Relaxed point defects in TiZr4N5 (C2/m)

Each is one defect in a periodic cell, named by the atoms that it adds and removes. Nearby atoms may have rearranged, and its site needn't be the most stable one. Unless it was free, the lattice is the bulk crystal's, which may come from another functional.

One N vacancy (N39Ti8Zr32), relaxed in r2SCAN:
79
Lattice="3.8554 -6.404 -6.8216 -3.8554 -6.404 6.8216 -2.9017 0 -13.6502" pbc="T T T"
N -0.971 -6.404 -17.063
N -0.97 -3.206 -17.056
Zr 0.001 -6.404 -14.977
N -1.512 -8.005 -14.312
N -1.512 -4.803 -14.312
Ti -2.882 -9.598 -13.652
Ti -2.882 -3.21 -13.652
N 1.019 -6.404 -12.995
Zr -0.502 -8.013 -12.312
Zr -0.502 -4.795 -12.312
N -1.957 -9.603 -11.651
N -1.937 -6.404 -11.655
N -1.957 -3.204 -11.651
Zr -3.379 -11.211 -10.97
Zr 1.924 -6.404 -10.969
Zr -3.379 -1.597 -10.97
Zr -3.38 -7.994 -10.94
Zr -3.38 -4.814 -10.94
N 0.481 -7.999 -10.235
N 0.481 -4.809 -10.235
N -4.826 -3.198 -10.234
Zr -0.976 -9.607 -9.526
Zr -0.988 -6.404 -9.491
Zr -0.976 -3.201 -9.526
N -2.413 -11.212 -8.83
N -2.397 -8.009 -8.821
N 2.898 -6.404 -8.823
N -2.397 -4.799 -8.821
N -2.413 -1.596 -8.83
Zr -3.846 -9.584 -8.155
Zr 1.455 -8.001 -8.152
Zr -3.875 -6.404 -8.19
Zr 1.455 -4.807 -8.152
Zr -3.846 -3.224 -8.155
N -0.058 -9.623 -7.484
N -5.391 -8.02 -7.479
N -0.079 -6.404 -7.476
N -5.391 -4.788 -7.479
N -0.058 -3.184 -7.484
Ti -1.389 -8.093 -6.854
Ti -1.389 -4.715 -6.854
Ti -1.461 -11.18 -6.822
Ti -6.731 -6.404 -6.816
Ti -1.461 -1.628 -6.822
N -2.834 -9.623 -6.173
N 2.468 -7.999 -6.164
N 2.468 -4.809 -6.164
N -2.834 -3.185 -6.173
Zr 0.947 -9.611 -5.48
Zr -4.374 -8.03 -5.482
Zr 0.922 -6.404 -5.489
Zr -4.374 -4.778 -5.482
Zr 0.947 -3.197 -5.48
N -0.497 -11.21 -4.817
N -0.489 -8.01 -4.832
N -5.812 -6.404 -4.818
N -0.489 -4.798 -4.832
N -0.497 -1.598 -4.817
Zr -1.93 -9.585 -4.148
Zr -1.913 -6.404 -4.095
Zr -1.93 -3.223 -4.148
N -3.385 -8.016 -3.404
N -3.385 -4.792 -3.404
Zr 0.478 -11.209 -2.683
Zr 0.467 -8.002 -2.696
Zr -4.818 -6.404 -2.714
Zr 0.467 -4.806 -2.696
Zr 0.478 -1.599 -2.683
N -0.961 -9.612 -2.004
N -0.963 -6.404 -1.998
N -0.961 -3.196 -2.004
Zr -2.4 -8.002 -1.349
Zr -2.4 -4.806 -1.349
N -3.931 -6.404 -0.657
Ti -0.017 -6.404 0.002
N -1.381 -8.015 0.656
N -1.381 -4.793 0.656
Zr -2.897 -6.404 1.333
N -1.937 -6.404 3.414
